Relaxed structures from a DFT study of Ti in place of Hf at the 180° domain wall on (100) in polar orthorhombic (Pca21) HfO2

They can include metastable forms and reference structures, such as a clean host or a free molecule. Learned potentials proposed many of the starting structures, and made any amorphous part.

The defect with the wall at one place (Hf63O128Ti), relaxed in r2SCAN+rVV10:
192
Lattice="5.0433 5.0175 0 -5.0433 5.0175 0 -0.0796 -0.0986 41.7542" pbc="T T T"
Hf -4.95 4.923 0.164
Hf 0.094 4.923 0.164
O -2.798 5.774 0.61
O 2.246 5.774 0.61
O -1.246 3.402 1.256
O -1.245 8.42 1.256
O 1.274 3.59 1.363
O 1.274 8.608 1.363
O -0.478 0.785 1.944
O -0.477 5.802 1.944
Hf -2.41 4.885 2.434
Hf 2.633 4.885 2.434
Hf 0.063 2.562 2.775
Hf 0.063 7.58 2.775
O -3.089 6.62 3.246
O 1.955 6.62 3.246
O -1.175 3.94 3.853
O 3.869 3.94 3.853
O -3.703 3.923 3.984
O 1.34 3.923 3.984
O -0.6 1.584 4.53
O -0.6 6.601 4.53
Hf -2.443 2.561 5.041
Hf -2.443 7.579 5.041
Hf 0.08 4.888 5.389
Hf 0.08 9.906 5.389
O -3.125 5.87 5.892
O 1.918 5.87 5.892
O -1.185 3.519 6.449
O -1.185 8.537 6.449
O 1.338 3.525 6.607
O 1.338 8.542 6.607
O -0.607 0.854 7.147
O -0.607 5.872 7.147
Hf -2.445 4.896 7.662
Hf 2.598 4.896 7.662
Hf 0.074 2.563 8.005
Hf 0.073 7.581 8.005
O -3.132 6.602 8.519
O 1.911 6.602 8.518
O -1.187 3.936 9.062
O 3.856 3.936 9.062
O -3.709 3.934 9.226
O 1.334 3.935 9.225
O -0.614 1.587 9.765
O -0.614 6.605 9.765
Hf -2.449 2.568 10.281
Hf -2.449 7.586 10.281
Hf 0.072 4.9 10.623
Hf 0.072 9.916 10.624
O -3.137 5.881 11.14
O 1.905 5.881 11.139
O -1.19 3.534 11.679
O -1.19 8.55 11.68
O 1.332 3.531 11.843
O 1.331 8.55 11.845
O -0.615 0.865 12.384
O -0.615 5.883 12.387
Hf -2.453 4.904 12.9
Hf 2.591 4.905 12.899
Hf 0.069 2.573 13.24
Hf 0.071 7.588 13.246
O -3.141 6.609 13.761
O 1.91 6.614 13.756
O -1.192 3.942 14.297
O 3.852 3.943 14.297
O -3.712 3.944 14.464
O 1.326 3.947 14.456
O -0.614 1.6 15.007
O -0.614 6.614 15.014
Hf -2.45 2.575 15.52
Hf 2.587 2.579 15.516
Hf -4.972 4.914 15.861
Hf 0.067 4.9 15.861
O -3.125 5.888 16.387
O 1.9 5.879 16.364
O -1.19 3.543 16.92
O -1.2 8.568 16.913
O 1.321 3.517 17.061
O 1.337 8.574 17.069
O -0.593 0.855 17.634
O -0.599 5.878 17.661
Hf -2.447 4.907 18.143
Hf 2.569 4.917 18.138
Hf 0.086 7.619 18.448
Hf 0.089 2.562 18.487
O 1.999 6.713 18.9
O -3.059 6.658 18.996
O -1.235 3.836 19.539
O 3.815 3.922 19.534
O 1.267 4.007 19.623
O -3.781 4.085 19.713
O -0.466 1.441 20.307
O -0.305 6.762 20.272
Hf -2.534 2.536 20.739
Hf -2.392 7.602 20.72
Ti 0.014 9.843 21.023
Hf -0.009 4.924 21.071
O 2.154 5.731 21.436
O -2.172 5.74 21.491
O 1.26 3.293 22.145
O -1.272 3.487 22.189
O 1.224 8.356 22.169
O -1.256 8.756 22.168
O 0.473 0.709 22.685
O 0.246 5.686 22.973
Hf -2.603 4.832 23.268
Hf 2.31 4.864 23.298
Hf -0.066 2.479 23.605
Hf -0.128 7.572 23.645
O -2.061 6.633 24.084
O 3.064 6.568 24.053
O -3.892 3.925 24.709
O 1.143 3.897 24.721
O -1.363 3.869 24.819
O 3.668 3.883 24.837
O 0.544 1.537 25.37
O 0.561 6.594 25.396
Hf -2.633 2.533 25.882
Hf 2.398 2.525 25.896
Hf -0.117 4.856 26.231
Hf -0.113 9.861 26.238
O -1.961 5.825 26.728
O 3.077 5.832 26.728
O 1.141 3.483 27.299
O 1.154 8.495 27.303
O -1.375 3.489 27.447
O -1.377 8.506 27.455
O 0.568 0.819 27.991
O 0.559 5.831 27.996
Hf -2.637 4.858 28.507
Hf 2.402 4.862 28.505
Hf -0.115 2.528 28.851
Hf -0.114 7.545 28.853
O -1.956 6.568 29.362
O 3.087 6.569 29.361
O -3.898 3.903 29.91
O 1.145 3.902 29.909
O -1.376 3.899 30.068
O 3.666 3.9 30.07
O 0.567 1.553 30.611
O 0.569 6.57 30.613
Hf -2.639 2.534 31.126
Hf 2.404 2.533 31.125
Hf -0.118 4.864 31.469
Hf -0.118 9.882 31.469
O -1.954 5.844 31.983
O 3.089 5.845 31.983
O 1.143 3.497 32.525
O 1.143 8.514 32.526
O -1.38 3.496 32.687
O -1.38 8.513 32.687
O 0.564 0.829 33.232
O 0.564 5.847 33.232
Hf -2.641 4.869 33.744
Hf 2.403 4.869 33.744
Hf -0.122 2.536 34.088
Hf -0.122 7.554 34.088
O -1.961 6.578 34.602
O 3.082 6.578 34.602
O -3.905 3.908 35.143
O 1.138 3.908 35.143
O -1.382 3.913 35.3
O 3.661 3.913 35.301
O 0.557 1.562 35.858
O 0.557 6.58 35.858
Hf -2.647 2.544 36.36
Hf 2.396 2.544 36.36
Hf -0.124 4.871 36.708
Hf -0.124 9.889 36.708
O -1.967 5.848 37.219
O 3.076 5.848 37.219
O 1.136 3.509 37.765
O 1.136 8.527 37.766
O -1.393 3.492 37.897
O -1.393 8.51 37.897
O 0.521 0.812 38.503
O 0.521 5.829 38.503
Hf -2.631 4.87 38.974
Hf 2.413 4.87 38.974
Hf -0.157 2.547 39.315
Hf -0.157 7.565 39.315
O -2.09 6.647 39.806
O 2.953 6.647 39.806
O -3.842 3.842 40.387
O 1.201 3.842 40.387
O -1.322 4.03 40.494
O 3.721 4.03 40.494
O 0.23 1.659 41.139
O 0.23 6.676 41.139
Hf -2.661 2.51 41.585
Hf 2.382 2.51 41.585

The defect with the wall at one place (Hf63O128Ti), relaxed in r2SCAN+rVV10:
192
Lattice="5.0433 5.0175 0 -5.0433 5.0175 0 -0.0796 -0.0986 41.7542" pbc="T T T"
Hf -4.944 4.925 0.163
Hf 0.099 4.925 0.163
O -2.794 5.774 0.61
O 2.249 5.774 0.61
O -1.24 3.401 1.254
O -1.24 8.418 1.254
O 1.279 3.59 1.362
O 1.279 8.608 1.362
O -0.474 0.783 1.942
O -0.474 5.801 1.942
Hf -2.404 4.881 2.433
Hf 2.639 4.881 2.433
Hf 0.069 2.559 2.774
Hf 0.069 7.577 2.774
O -3.084 6.616 3.244
O 1.96 6.616 3.244
O -1.169 3.934 3.851
O 3.875 3.934 3.851
O -3.696 3.917 3.982
O 1.347 3.917 3.982
O -0.593 1.577 4.528
O -0.593 6.594 4.528
Hf -2.437 2.553 5.04
Hf -2.437 7.57 5.04
Hf 0.087 4.881 5.388
Hf 0.087 9.898 5.388
O -3.117 5.861 5.89
O 1.926 5.861 5.89
O -1.177 3.509 6.446
O -1.177 8.526 6.446
O 1.345 3.514 6.604
O 1.345 8.532 6.604
O -0.6 0.843 7.144
O -0.6 5.86 7.144
Hf -2.436 4.882 7.66
Hf 2.607 4.882 7.659
Hf 0.083 2.551 8.003
Hf 0.082 7.568 8.003
O -3.124 6.588 8.515
O 1.919 6.588 8.515
O -1.178 3.921 9.059
O 3.865 3.921 9.059
O -3.7 3.919 9.223
O 1.344 3.919 9.222
O -0.605 1.571 9.761
O -0.605 6.588 9.761
Hf -2.44 2.55 10.278
Hf -2.44 7.567 10.278
Hf 0.082 4.882 10.62
Hf 0.082 9.9 10.621
O -3.127 5.862 11.136
O 1.915 5.863 11.136
O -1.179 3.513 11.675
O -1.179 8.53 11.674
O 1.342 3.513 11.841
O 1.343 8.531 11.842
O -0.607 0.846 12.379
O -0.607 5.862 12.379
Hf -2.44 4.881 12.897
Hf 2.602 4.882 12.897
Hf 0.08 2.55 13.239
Hf 0.082 7.565 13.238
O -3.131 6.584 13.755
O 1.915 6.587 13.755
O -1.18 3.918 14.292
O 3.864 3.917 14.289
O -3.701 3.916 14.462
O 1.341 3.919 14.46
O -0.607 1.568 14.999
O -0.608 6.587 14.998
Hf -2.44 2.549 15.518
Hf -2.443 7.565 15.513
Hf -4.962 4.879 15.853
Hf 0.079 4.884 15.86
O -3.126 5.857 16.374
O 1.914 5.861 16.373
O -1.179 3.514 16.909
O -1.183 8.535 16.902
O 1.337 3.507 17.073
O 1.341 8.535 17.085
O -0.608 0.844 17.617
O -0.602 5.86 17.627
Hf -2.438 4.883 18.139
Hf 2.602 4.886 18.137
Hf 0.099 2.529 18.462
Hf 0.072 7.589 18.482
O -3.099 6.614 18.96
O 1.932 6.615 18.99
O -1.187 3.848 19.526
O 3.853 3.905 19.507
O 1.332 3.93 19.669
O -3.747 3.967 19.718
O -0.608 6.568 20.233
O -0.546 1.451 20.283
Hf -2.474 2.57 20.749
Hf -2.424 7.586 20.723
Ti -4.92 4.938 21.099
Hf 0.089 4.875 21.076
O -3.141 5.824 21.533
O 1.916 5.852 21.574
O -1.177 3.522 22.127
O -1.139 8.612 22.071
O 1.355 3.488 22.24
O 1.337 8.522 22.235
O -0.437 0.772 22.859
O -0.531 5.839 22.89
Hf -2.463 4.903 23.315
Hf 2.635 4.894 23.3
Hf 0.114 2.568 23.648
Hf 0.127 7.605 23.634
O -2.836 6.742 24.039
O 2.305 6.742 24.035
O -1.274 3.82 24.784
O 3.774 3.783 24.774
O -3.797 4.134 24.79
O 1.253 4.138 24.774
O 0.228 1.72 25.526
O 0.293 6.734 25.506
Hf -2.654 2.575 25.917
Hf 2.364 2.579 25.917
Hf -0.106 4.903 26.241
Hf -0.115 9.907 26.258
O -2.06 5.826 26.669
O 2.974 5.808 26.68
O 1.15 3.491 27.336
O 1.155 8.505 27.34
O -1.371 8.55 27.448
O -1.369 3.539 27.45
O 0.53 0.818 28.024
O 0.524 5.835 28.027
Hf -2.646 4.882 28.511
Hf 2.393 4.883 28.515
Hf -0.121 2.559 28.857
Hf -0.118 7.575 28.857
O -1.976 6.605 29.344
O 3.068 6.605 29.343
O -3.898 3.932 29.925
O 1.142 3.929 29.925
O -1.379 3.924 30.071
O 3.664 3.924 30.07
O 0.555 1.582 30.62
O 0.557 6.6 30.62
Hf -2.643 2.556 31.128
Hf 2.4 2.555 31.128
Hf -0.118 4.886 31.474
Hf 4.925 4.885 31.473
O -1.962 5.862 31.979
O 3.081 5.862 31.979
O 1.143 3.513 32.532
O 1.143 8.531 32.532
O -1.379 3.515 32.688
O -1.379 8.532 32.687
O 0.562 0.845 33.235
O 0.561 5.862 33.236
Hf -2.641 4.884 33.746
Hf 2.403 4.884 33.745
Hf -0.121 2.554 34.09
Hf -0.121 7.572 34.09
O -1.961 6.594 34.601
O 3.083 6.594 34.601
O -3.903 3.923 35.146
O 1.141 3.923 35.146
O -1.381 3.927 35.301
O 3.663 3.927 35.301
O 0.558 1.576 35.859
O 0.558 6.594 35.859
Hf -2.645 2.555 36.361
Hf 2.399 2.555 36.361
Hf -0.121 4.883 36.709
Hf 4.923 4.883 36.709
O -1.965 5.859 37.219
O 3.078 5.858 37.219
O 1.139 3.518 37.766
O 1.139 8.535 37.766
O -1.389 3.501 37.897
O -1.389 8.519 37.897
O 0.526 0.82 38.503
O 0.526 5.837 38.504
Hf -2.627 4.877 38.974
Hf 2.417 4.876 38.974
Hf -0.154 2.555 39.316
Hf -0.154 7.572 39.316
O -2.084 6.653 39.805
O 2.959 6.653 39.805
O -3.836 3.846 40.386
O 1.207 3.846 40.386
O -1.317 4.035 40.493
O 3.726 4.035 40.493
O 0.236 1.661 41.138
O 0.236 6.679 41.138
Hf -2.657 2.51 41.585
Hf 2.386 2.51 41.585

The defect with the wall at one place (Hf63O128Ti), relaxed in r2SCAN+rVV10:
192
Lattice="5.0433 5.0175 0 -5.0433 5.0175 0 -0.0796 -0.0986 41.7542" pbc="T T T"
Hf -4.944 4.925 0.163
Hf 0.099 4.925 0.163
O -2.794 5.774 0.609
O 2.249 5.774 0.609
O -1.24 3.401 1.253
O -1.24 8.418 1.253
O 1.279 3.59 1.361
O 1.279 8.607 1.361
O -0.473 0.783 1.942
O -0.473 5.801 1.942
Hf -2.404 4.881 2.432
Hf 2.639 4.881 2.432
Hf 0.07 2.559 2.774
Hf 0.069 7.577 2.773
O -3.083 6.616 3.244
O 1.96 6.616 3.243
O -1.168 3.935 3.85
O 3.875 3.935 3.85
O -3.696 3.917 3.981
O 1.348 3.918 3.982
O -0.592 1.577 4.527
O -0.592 6.595 4.527
Hf -2.436 2.553 5.039
Hf -2.436 7.571 5.039
Hf 0.087 4.881 5.387
Hf 0.088 9.899 5.387
O -3.116 5.861 5.889
O 1.927 5.861 5.889
O -1.176 3.509 6.445
O -1.176 8.526 6.445
O 1.346 3.515 6.603
O 1.346 8.532 6.603
O -0.599 0.843 7.143
O -0.599 5.86 7.144
Hf -2.436 4.883 7.659
Hf 2.608 4.883 7.659
Hf 0.083 2.551 8.002
Hf 0.083 7.569 8.002
O -3.123 6.589 8.514
O 1.92 6.589 8.514
O -1.177 3.922 9.058
O 3.866 3.922 9.058
O -3.699 3.92 9.222
O 1.345 3.92 9.222
O -0.604 1.571 9.76
O -0.603 6.589 9.76
Hf -2.439 2.55 10.277
Hf -2.439 7.568 10.277
Hf 0.082 4.883 10.619
Hf 0.083 9.901 10.62
O -3.126 5.863 11.135
O 1.916 5.864 11.135
O -1.178 3.513 11.674
O -1.178 8.531 11.673
O 1.343 3.514 11.841
O 1.344 8.532 11.842
O -0.607 0.847 12.378
O -0.607 5.863 12.378
Hf -2.44 4.882 12.896
Hf 2.603 4.883 12.896
Hf 0.08 2.551 13.238
Hf 0.082 7.566 13.237
O -3.132 6.584 13.755
O 1.915 6.587 13.755
O -1.18 3.919 14.291
O 3.865 3.918 14.288
O -3.701 3.916 14.463
O 1.342 3.919 14.46
O -0.609 1.569 14.997
O -0.61 6.587 14.995
Hf -2.44 2.55 15.518
Hf -2.442 7.566 15.513
Hf -4.962 4.881 15.851
Hf 0.078 4.885 15.859
O -3.13 5.861 16.376
O 1.91 5.865 16.374
O -1.179 3.515 16.909
O -1.182 8.537 16.898
O 1.337 3.51 17.078
O 1.342 8.539 17.089
O -0.613 0.848 17.611
O -0.608 5.863 17.62
Hf -2.438 4.886 18.14
Hf 2.601 4.887 18.138
Hf 0.096 2.528 18.463
Hf 0.07 7.589 18.479
O -3.108 6.609 18.968
O 1.924 6.612 18.995
O -1.189 3.85 19.526
O 3.848 3.899 19.499
O 1.332 3.925 19.682
O -3.75 3.966 19.731
O -0.623 6.555 20.213
O -0.562 1.444 20.265
Hf -2.42 7.584 20.727
Hf -2.48 2.573 20.75
Hf 0.087 4.877 21.077
Ti -4.926 4.954 21.105
O -3.182 5.85 21.562
O 1.893 5.875 21.594
O -1.162 3.501 22.124
O -1.124 8.6 22.063
O 1.374 3.508 22.275
O 1.351 8.539 22.268
O -0.533 0.818 22.819
O -0.627 5.878 22.829
Hf -2.452 4.882 23.328
Hf 2.641 4.888 23.313
Hf 0.106 2.556 23.674
Hf 0.104 7.583 23.653
O 1.978 6.626 24.148
O -3.08 6.621 24.162
O -1.177 3.906 24.73
O 3.871 3.896 24.72
O -3.702 3.948 24.849
O 1.349 3.953 24.841
O -0.485 1.616 25.497
O -0.472 6.643 25.503
Hf -2.437 2.544 25.931
Hf -2.431 7.561 25.931
Hf -4.921 4.863 26.267
Hf 0.124 4.866 26.258
O -2.8 5.719 26.658
O 2.243 5.719 26.656
O 1.25 3.303 27.399
O -1.272 3.637 27.398
O 1.249 8.322 27.402
O -1.272 8.658 27.398
O 0.256 0.702 28.142
O 0.256 5.718 28.142
Hf -2.667 4.863 28.538
Hf 2.372 4.865 28.537
Hf -0.112 2.545 28.868
Hf -0.112 7.559 28.87
O -2.067 6.641 29.293
O 2.975 6.641 29.293
O -3.891 3.95 29.958
O 1.152 3.949 29.958
O -1.371 3.903 30.068
O 3.672 3.903 30.068
O 0.525 1.605 30.646
O 0.525 6.622 30.647
Hf -2.649 2.557 31.132
Hf 2.394 2.557 31.132
Hf -0.121 4.881 31.477
Hf -0.121 9.899 31.476
O -1.978 5.85 31.962
O 3.065 5.85 31.961
O 1.142 3.508 32.544
O 1.142 8.526 32.544
O -1.38 3.514 32.688
O -1.38 8.531 32.687
O 0.552 0.838 33.241
O 0.552 5.855 33.242
Hf -2.644 4.882 33.746
Hf 2.399 4.882 33.746
Hf -0.122 2.553 34.092
Hf -0.122 7.571 34.092
O -1.967 6.596 34.596
O 3.076 6.596 34.596
O -3.902 3.924 35.151
O 1.141 3.924 35.151
O -1.381 3.926 35.301
O 3.662 3.926 35.301
O 0.554 1.577 35.861
O 0.554 6.595 35.861
Hf -2.646 2.555 36.361
Hf 2.398 2.555 36.361
Hf -0.121 4.882 36.71
Hf 4.922 4.882 36.71
O -1.967 5.857 37.217
O 3.076 5.857 37.217
O 1.139 3.516 37.768
O 1.138 8.534 37.767
O -1.389 3.501 37.896
O -1.389 8.518 37.896
O 0.524 0.818 38.504
O 0.524 5.836 38.504
Hf -2.627 4.876 38.974
Hf 2.416 4.876 38.974
Hf -0.154 2.554 39.316
Hf -0.154 7.572 39.316
O -2.085 6.653 39.804
O 2.958 6.653 39.804
O -3.837 3.845 40.386
O 1.207 3.845 40.386
O -1.317 4.035 40.493
O 3.726 4.035 40.493
O 0.235 1.661 41.138
O 0.235 6.679 41.138
Hf -2.657 2.51 41.585
Hf 2.386 2.51 41.585
